Relaxed surfaces of ZrSc3N3 (Cm)

Miller indices refer to the conventional cell with roughly a = 10.7 Å, b = 3.2 Å, c = 5.6 Å, beta = 100.8°. A slab's termination, or an adsorbate's site, needn't be the most stable one. Unless it was free, the lattice is the bulk crystal's, which may come from another functional.

A (001) slab (9 N, 9 Sc and 3 Zr atoms), relaxed in r2SCAN with the first 7 atoms held:
21
Lattice="3.2168 0 0 1.6084 5.3505 0 0 0 29.8759" pbc="T T F"
Sc 1.608 2.643 12.95
N 3.217 3.99 13.578
Zr 3.217 0.119 14.298
N 1.608 1.582 14.961
Sc 3.217 3.033 15.57
N 1.608 4.511 16.313
Sc 1.608 0.514 16.926
Sc 1.608 1.537 7.593
N 3.217 2.86 8.178
Zr 1.608 4.337 8.801
N 1.608 0.506 9.505
Sc 3.217 1.935 10.163
N 1.608 3.455 10.853
Sc 3.217 4.792 11.462
Sc 1.608 3.701 18.407
N 3.217 5.045 19.035
Zr 3.217 1.198 19.709
N 1.608 2.639 20.45
Sc 3.217 4.118 21.05
N 3.217 0.294 21.7
Sc 1.608 1.526 22.323

A (101) slab (15 N, 15 Sc and 5 Zr atoms), relaxed in r2SCAN with the first 7 atoms held:
35
Lattice="3.2168 0 0 0 12.9565 0 0 0 24.074" pbc="T T F"
Sc 0 3.385 12.039
N 1.608 4.871 12.042
Sc 0 9.695 12.001
Sc 0 12.834 12.04
Zr 0 6.516 12.073
N 1.608 8.123 12.059
N 1.608 11.348 12.054
Sc 0 0.206 7.604
N 1.608 1.658 7.553
N 1.608 4.895 7.564
Sc 0 6.417 7.572
N 1.608 8.076 7.588
Sc 0 9.502 7.589
Zr 0 3.295 7.668
N 0 0.038 9.785
Sc 1.608 1.6 9.8
N 0 3.262 9.794
Sc 1.608 4.762 9.837
Sc 1.608 8.221 9.823
N 0 9.702 9.764
Zr 1.608 11.365 9.8
Sc 1.608 11.492 14.245
N 0 0.015 14.29
Zr 1.608 1.649 14.287
N 0 3.261 14.345
Sc 1.608 4.847 14.266
N 0 6.502 14.336
Sc 1.608 7.985 14.265
Zr 0 9.801 16.446
N 1.608 1.64 16.516
Sc 0 3.057 16.512
Sc 0 6.708 16.497
N 1.608 8.159 16.547
N 1.608 11.343 16.54
Sc 0 12.909 16.456

A (31-1) slab (15 N, 15 Sc and 5 Zr atoms), relaxed in r2SCAN with the first 7 atoms held:
35
Lattice="6.4157 0 0 3.1176 6.4057 0 0 0 24.3193" pbc="T T F"
Sc 3.089 3.253 12.065
Sc 6.275 6.378 12.136
N 1.595 1.591 12.169
Zr 6.401 3.196 12.178
N 4.74 4.789 12.16
N 7.955 4.797 12.159
Sc 3.179 6.321 12.254
Sc 6.304 0.066 7.511
N 1.558 1.595 7.599
N 4.751 1.579 7.617
N 7.94 4.841 7.611
Zr 3.22 0.041 7.726
Sc 6.429 3.13 7.679
Sc 3.055 3.189 7.678
Sc 4.722 1.675 9.818
N 6.332 6.405 9.837
Zr 1.561 1.607 9.919
N 3.138 3.216 9.855
N 6.35 3.198 9.862
Sc 7.9 4.768 9.879
Sc 4.794 4.714 9.961
Sc 1.572 1.573 14.394
Zr 4.793 4.78 14.435
Sc 7.88 4.848 14.359
N 6.347 6.392 14.447
Sc 4.842 1.512 14.504
N 6.4 3.173 14.473
N 3.137 6.382 14.474
Sc 3.158 0.032 16.632
Sc 6.358 3.125 16.606
Zr 3.225 6.398 16.614
N 1.615 1.565 16.701
N 4.826 1.567 16.705
N 4.748 4.769 16.74
Sc 3.292 3.081 16.819

A (201) slab (12 N, 12 Sc and 4 Zr atoms), relaxed in r2SCAN with the first 12 atoms held:
28
Lattice="3.2168 0 0 1.6084 8.4092 0 0 0 27.9303" pbc="T T F"
N 1.608 1.461 11.378
Sc 1.608 8.263 11.77
N 3.217 6.763 12.246
Zr 1.608 5.219 12.69
N 3.217 3.625 13.1
Sc 1.608 2.193 13.495
Sc 3.217 7.223 14.435
N 1.608 5.795 14.846
Sc 3.217 4.188 15.238
N 1.608 2.689 15.714
Zr 3.217 1.144 16.157
N 3.217 7.96 16.568
Sc 1.608 6.896 7.602
N 3.217 5.537 7.979
Sc 1.608 3.951 8.39
N 3.217 2.513 8.817
Zr 1.608 0.955 9.17
N 1.608 7.7 9.611
Sc 3.217 6.292 10.072
Sc 3.217 2.891 11.005
Sc 1.608 6.539 16.917
Sc 1.608 3.127 17.877
N 3.217 1.722 18.35
Sc 1.608 0.053 18.752
N 1.608 6.936 19.127
Zr 3.217 5.467 19.5
N 1.608 3.931 20.01
Sc 3.217 2.538 20.351
